Relaxed surfaces of MnTe2O5 (Pbcn)

Miller indices refer to the conventional cell with roughly a = 7.3 Å, b = 10.9 Å, c = 6.2 Å. A slab's termination, or an adsorbate's site, needn't be the most stable one. Unless it was free, the lattice is the bulk crystal's, which may come from another functional.

A (001) slab (8 Mn, 40 O and 16 Te atoms), relaxed in r2SCAN+U:
64
Lattice="7.3621 0 0 0 10.9504 0 0 0 26.4072" pbc="T T F"
Te 1.16 3.926 7.271
Te 2.521 9.4 7.271
O 2.701 4.861 7.579
O 0.981 10.335 7.579
O 1.4 2.36 8.258
O 2.281 7.835 8.259
O 7.294 4.761 8.486
O 3.75 10.236 8.485
Mn 7.288 0.706 8.744
Mn 3.756 6.181 8.744
O 5.917 2.238 9.052
O 5.127 7.714 9.052
O 4.842 4.738 9.84
O 6.201 10.214 9.84
Te 6.395 3.726 10.032
Te 4.649 9.202 10.032
Te 2.757 1.704 10.193
Te 0.924 7.179 10.193
O 1.175 0.748 10.472
O 2.507 6.223 10.473
O 2.323 3.187 11.237
O 1.359 8.662 11.237
O 3.713 0.737 11.669
Mn 3.687 4.846 11.664
O 7.33 6.212 11.669
Mn 7.356 10.321 11.664
O 5.166 3.192 12.037
O 5.877 8.667 12.036
O 6.244 0.734 12.899
O 4.799 6.209 12.899
Te 4.678 1.719 13.087
Te 6.365 7.194 13.087
Te 0.997 3.756 13.321
Te 2.684 9.232 13.32
O 2.563 4.741 13.508
O 1.118 10.216 13.508
O 1.485 2.284 14.371
O 2.196 7.759 14.371
Mn 0.006 0.629 14.744
O 0.032 4.738 14.738
Mn 3.675 6.105 14.744
O 3.649 10.213 14.738
O 6.004 2.288 15.17
O 5.04 7.764 15.17
O 4.855 4.728 15.934
O 6.187 10.203 15.935
Te 6.438 3.771 16.214
Te 4.605 9.246 16.214
Te 2.713 1.749 16.375
Te 0.967 7.224 16.375
O 1.161 0.737 16.567
O 2.52 6.212 16.567
O 2.235 3.237 17.356
O 1.445 8.712 17.356
Mn 3.606 4.769 17.663
Mn 0.074 10.245 17.663
O 3.612 0.715 17.922
O 0.068 6.189 17.921
O 5.081 3.115 18.149
O 5.962 8.59 18.149
O 6.381 0.615 18.829
O 4.661 6.09 18.828
Te 4.841 1.55 19.136
Te 6.202 7.025 19.136

A (111) slab (12 Mn, 60 O and 24 Te atoms), relaxed in r2SCAN+U:
96
Lattice="9.602 0 0 3.9573 11.9268 0 0 0 29.2958" pbc="T T F"
O 10.898 10.873 8.166
Te 12.633 11.459 8.293
O 9.614 8.434 9.025
O 3.896 4.649 9.123
O 10.653 5.873 9.051
Te 11.273 7.636 9.055
Mn 9.16 10.395 9.365
O 7.673 11.86 9.401
O 8.452 0.953 9.489
Te 8.382 5.203 9.46
O 3.77 10.2 9.53
O 6.665 4.211 9.739
Mn 2.021 4.072 9.798
O 5.566 6.866 9.852
O 9.445 3.821 10.135
O 1.95 2.028 10.316
Te 6.334 1.406 10.37
Te 5.083 5.169 10.433
O 11.664 7.732 10.939
O 10.119 11.517 10.909
Te 3.093 0.701 10.979
O 8.184 6.264 10.981
Mn 6.713 8.019 11.134
Mn 9.515 1.969 11.198
O 4.606 1.925 11.287
O 8.226 9.475 11.369
O 2.545 4.957 11.62
Te 3.582 10.339 11.579
O 0.547 0.003 11.741
O 7.403 1.933 11.784
O 5.015 9.178 11.879
Te 11.198 6.326 12.4
Te 9.547 9.917 12.615
O 6.403 7.101 13.06
O 9.564 2.694 13.258
O 6.648 4.352 13.52
Te 7.732 5.866 13.495
O 2.936 7.007 13.505
O 8.581 11.121 13.646
O 2.678 2.42 13.844
Te 4.352 3.492 13.798
Mn 4.691 8.22 13.783
O 9.247 8.335 13.838
Mn 7.495 2.34 13.869
O 3.373 10.038 13.923
O 10.885 4.972 14.283
O 5.415 2.157 14.542
Te 6.288 11.345 14.598
Te 1.044 3.144 14.698
O 7.562 0.405 14.753
O 6.049 9.517 15.013
Mn 5.481 0.222 15.427
O 3.959 4.451 15.373
O 0.697 0.142 15.452
O 7.687 6.155 15.458
Mn 2.641 6.269 15.513
Te 12.582 10.997 15.498
O 8.353 3.368 15.65
O 4.396 7.482 15.791
Te 9.202 8.623 15.801
O 10.286 10.137 15.776
O 7.37 11.795 16.038
O 10.531 7.388 16.236
Te 7.387 4.573 16.681
Te 5.736 8.163 16.896
O 2.317 5.311 17.417
O 5.574 0.629 17.512
O 2.828 2.559 17.555
Te 3.75 4.15 17.717
O 4.788 9.532 17.676
O 8.708 5.014 17.927
O 8.371 0.638 18.009
Mn 3.461 0.593 18.097
Mn 10.221 6.47 18.162
Te 9.884 1.861 18.317
O 8.75 8.225 18.315
O 6.815 2.972 18.387
O 5.27 6.757 18.357
Te 6.643 1.156 18.925
Te 11.851 9.32 18.862
O 1.425 0.534 18.98
O 7.489 10.668 19.16
O 11.369 7.623 19.444
Mn 5.311 10.417 19.497
O 10.269 10.279 19.557
O 4.525 1.609 19.807
O 3.562 4.289 19.766
Te 8.552 9.286 19.836
O 9.262 2.629 19.894
Mn 7.774 4.094 19.931
Te 5.661 6.853 20.241
O 6.282 8.616 20.244
O 3.436 9.84 20.173
O 7.32 6.055 20.271
Te 4.301 3.03 21.002
O 6.037 3.616 21.129

A (101) slab (12 Mn, 60 O and 24 Te atoms), relaxed in r2SCAN+U:
96
Lattice="9.602 0 0 0 10.9504 0 0 0 31.2551" pbc="T T F"
O 7.137 1.094 7.894
Te 8.88 1.646 8.095
O 8.59 3.423 8.62
O 3.862 2.295 8.832
O 1.94 4.414 9.136
Mn 5.453 1.057 9.16
Te 6.418 4.114 9.245
O 9.315 0.891 9.793
O 5.866 10.204 9.93
Mn 0.086 4.733 10.016
O 4.672 4.791 9.974
Te 3.193 3.484 10.113
O 6.336 2.581 10.317
O 7.518 5.143 10.32
Te 7.438 9.338 10.333
O 6.662 7.827 11.085
O 0.486 3.239 11.37
O 0.009 6.319 11.405
O 1.441 8.739 11.389
Te 4.408 7.176 11.572
Te 9.114 1.716 11.714
O 4.05 0.812 11.853
O 7.794 10.146 12.041
O 2.729 6.208 12.054
Mn 2.589 10.319 12.104
Mn 7.571 6.146 12.189
O 0.936 0.702 12.372
Te 1.146 7.298 12.51
Te 5.456 1.615 12.736
O 4.022 8.656 12.68
O 5.443 6.205 12.777
O 4.589 3.174 13.28
O 8.349 7.697 13.505
O 7.545 4.687 13.754
Te 7.333 9.205 13.824
O 8.941 2.242 13.952
Te 2.325 3.775 14.007
O 2.403 10.203 14.25
Mn 5.471 4.846 14.423
Mn 0.748 0.579 14.498
O 5.355 0.701 14.473
O 0.661 4.733 14.55
O 8.622 10.248 14.662
Te 8.583 3.769 14.996
Te 3.778 9.216 15.03
O 2.066 2.286 15.133
O 3.411 4.776 15.139
O 2.749 7.77 15.592
O 6.271 3.18 15.663
O 5.609 6.175 16.116
O 6.954 8.665 16.122
Te 5.241 1.734 16.225
Te 0.436 7.181 16.259
O 0.397 0.702 16.593
O 8.358 6.217 16.705
Mn 3.549 6.104 16.832
O 3.664 10.249 16.782
Mn 8.271 10.371 16.757
O 6.617 0.748 17.005
Te 6.695 7.176 17.248
O 0.078 8.709 17.303
Te 1.687 1.746 17.431
O 1.475 6.264 17.501
O 0.671 3.254 17.75
O 4.43 7.777 17.975
O 3.577 4.745 18.478
Te 3.564 9.335 18.519
O 4.997 2.294 18.576
Te 7.874 3.653 18.745
O 8.083 10.248 18.883
Mn 1.448 4.804 19.066
Mn 6.431 0.631 19.151
O 1.225 0.804 19.214
O 6.291 4.742 19.201
O 4.97 10.138 19.402
Te 9.507 9.235 19.541
Te 4.611 3.774 19.683
O 7.578 2.212 19.866
O 9.011 4.632 19.85
O 8.534 7.711 19.885
O 2.357 3.123 20.17
Te 1.581 1.612 20.922
O 1.502 5.807 20.935
O 2.683 8.369 20.938
Te 5.827 7.467 21.142
Mn 8.934 6.217 21.24
O 3.154 0.747 21.325
O 4.347 6.16 21.281
O 9.307 10.059 21.462
Te 2.602 6.836 22.01
O 7.08 6.537 22.12
Mn 3.566 9.893 22.095
O 5.157 8.656 22.424
O 0.429 7.527 22.635
Te 0.139 9.304 23.16
O 1.883 9.856 23.361

A (011) slab (8 Mn, 40 O and 16 Te atoms), relaxed in r2SCAN+U:
64
Lattice="7.3621 0 0 0 12.5662 0 0 0 26.5184" pbc="T T F"
Te 2.421 7.814 7.369
O 1.85 6.061 7.517
O 1.052 8.794 8.089
O 2.04 3.368 8.272
Te 0.717 4.613 8.672
O 4.764 5.142 8.659
O 3.718 7.886 8.789
Mn 3.784 3.421 9.125
Te 0.946 0.291 9.702
O 7.1 3.071 9.68
Mn 7.189 9.233 9.676
O 6.253 7.335 9.853
Te 4.597 6.463 9.953
O 1.158 11.023 10.112
O 1.387 5.31 10.282
O 2.413 0.98 10.531
O 5.765 10.394 10.669
O 4.619 2.72 10.808
O 6.94 0.502 11.051
O 1.136 8.525 11.218
Te 2.663 9.618 11.307
Te 6.325 3.26 11.424
O 5.935 5.1 11.366
Mn 0.114 6.664 11.561
O 3.753 8.11 12.143
Te 6.315 11.413 12.106
Mn 3.548 1.476 12.218
O 4.742 12.322 12.498
Te 2.619 4.802 12.643
O 2.024 3.038 12.767
O 2.343 10.403 12.953
O 1.074 5.67 13.2
O 6.219 7.354 13.284
O 4.95 2.621 13.53
O 5.269 9.986 13.716
Te 4.674 8.222 13.84
O 2.551 0.702 13.985
O 3.54 4.914 14.341
Mn 3.745 11.549 14.265
Te 0.978 1.611 14.377
Mn 7.179 6.36 14.922
O 1.358 7.924 15.117
Te 0.968 9.765 15.059
Te 4.63 3.406 15.176
O 6.157 4.499 15.266
O 0.353 12.522 15.432
O 2.674 10.305 15.675
O 1.528 2.63 15.814
O 4.88 12.044 15.953
O 5.906 7.714 16.202
O 6.135 2.001 16.371
Te 2.696 6.561 16.53
O 1.04 5.689 16.63
Te 6.347 0.167 16.782
Mn 0.104 3.791 16.807
O 0.193 9.954 16.803
Mn 3.509 9.603 17.358
O 3.575 5.138 17.694
O 2.529 7.882 17.824
Te 6.576 8.411 17.811
O 5.253 9.656 18.212
O 6.241 4.23 18.395
O 5.443 6.963 18.967
Te 4.872 5.211 19.114

A (010) slab (4 Mn, 20 O and 8 Te atoms), relaxed in r2SCAN+U:
32
Lattice="6.1643 0 0 0 7.3621 0 0 0 23.9779" pbc="T T F"
O 3.15 2.466 7.127
O 6.096 4.896 7.127
O 4.623 0 7.188
Mn 1.541 3.681 7.385
Te 3.18 0.922 8.144
Te 6.066 6.441 8.144
O 0.987 2.237 8.801
O 2.095 5.125 8.801
O 4.202 1.442 9.632
O 5.044 5.92 9.632
Te 0.03 2.72 10.321
Te 3.052 4.642 10.321
O 1.541 3.681 11.211
Mn 4.623 0 11.336
O 0.27 1.15 11.295
O 2.812 6.212 11.295
Mn 1.541 0 12.642
O 3.353 1.15 12.683
O 5.894 6.212 12.683
O 4.623 3.681 12.767
Te 3.112 2.72 13.657
Te 6.134 4.642 13.657
O 1.12 1.442 14.346
O 1.962 5.92 14.346
O 4.069 2.237 15.177
O 5.177 5.125 15.177
Te 0.098 0.922 15.834
Te 2.984 6.441 15.834
Mn 4.623 3.681 16.593
O 1.541 0 16.79
O 0.068 2.466 16.851
O 3.014 4.896 16.851

A (001) slab (12 Mn, 60 O and 24 Te atoms), relaxed in r2SCAN+U with the first 40 atoms held:
96
Lattice="7.3621 0 0 0 10.9504 0 0 0 32.5715" pbc="T T F"
O 6.218 0.719 12.903
O 4.825 6.194 12.903
Te 4.65 1.703 13.103
Te 6.393 7.178 13.103
Te 0.969 3.772 13.304
Te 2.712 9.248 13.304
O 2.537 4.756 13.505
O 1.144 10.232 13.505
O 1.425 2.301 14.36
O 2.256 7.776 14.36
Mn 0 0.626 14.745
O 0 4.76 14.745
Mn 3.681 6.101 14.745
O 3.681 10.235 14.745
O 5.937 2.301 15.129
O 5.106 7.776 15.129
O 4.825 4.756 15.985
O 6.218 10.232 15.985
Te 6.393 3.772 16.185
Te 4.65 9.248 16.185
Te 2.712 1.703 16.386
Te 0.969 7.178 16.386
O 1.144 0.719 16.587
O 2.537 6.194 16.587
O 2.256 3.174 17.442
O 1.425 8.65 17.442
O 3.681 0.715 17.827
Mn 3.681 4.849 17.827
O 0 6.19 17.827
Mn 0 10.324 17.827
O 5.106 3.174 18.212
O 5.937 8.65 18.212
O 6.218 0.719 19.067
O 4.825 6.194 19.067
Te 4.65 1.703 19.267
Te 6.393 7.178 19.267
Te 0.969 3.772 19.469
Te 2.712 9.248 19.469
O 2.537 4.756 19.669
O 1.144 10.232 19.669
Te 1.145 3.929 7.279
Te 2.537 9.404 7.278
O 2.688 4.86 7.583
O 0.994 10.335 7.582
O 1.388 2.36 8.256
O 2.294 7.835 8.257
O 7.287 4.76 8.508
O 3.757 10.235 8.507
Mn 7.286 0.698 8.743
Mn 3.758 6.173 8.744
O 5.911 2.228 9.046
O 5.133 7.704 9.046
O 4.828 4.72 9.845
O 6.215 10.196 9.845
Te 6.383 3.712 10.036
Te 4.661 9.187 10.036
Te 2.745 1.705 10.205
Te 0.937 7.18 10.205
O 1.164 0.745 10.474
O 2.518 6.22 10.474
O 2.302 3.181 11.262
O 1.379 8.656 11.262
O 3.7 0.725 11.661
Mn 3.687 4.841 11.677
O 7.343 6.2 11.661
Mn 7.356 10.316 11.677
O 5.143 3.179 12.059
O 5.9 8.654 12.059
O 1.462 2.296 20.513
O 2.219 7.772 20.512
Mn 0.006 0.634 20.895
O 0.019 4.75 20.911
Mn 3.675 6.109 20.895
O 3.662 10.225 20.91
O 5.983 2.295 21.309
O 5.06 7.77 21.309
O 4.844 4.731 22.097
O 6.198 10.206 22.097
Te 6.425 3.77 22.367
Te 4.617 9.245 22.366
Te 2.701 1.763 22.536
Te 0.979 7.238 22.536
O 1.147 0.755 22.727
O 2.534 6.23 22.726
O 2.229 3.247 23.525
O 1.452 8.722 23.525
Mn 3.604 4.777 23.828
Mn 0.076 10.253 23.828
O 3.605 0.716 24.064
O 0.076 6.19 24.064
O 5.068 3.115 24.315
O 5.974 8.591 24.315
O 6.369 0.615 24.989
O 4.674 6.09 24.989
Te 4.825 1.546 25.293
Te 6.217 7.021 25.293
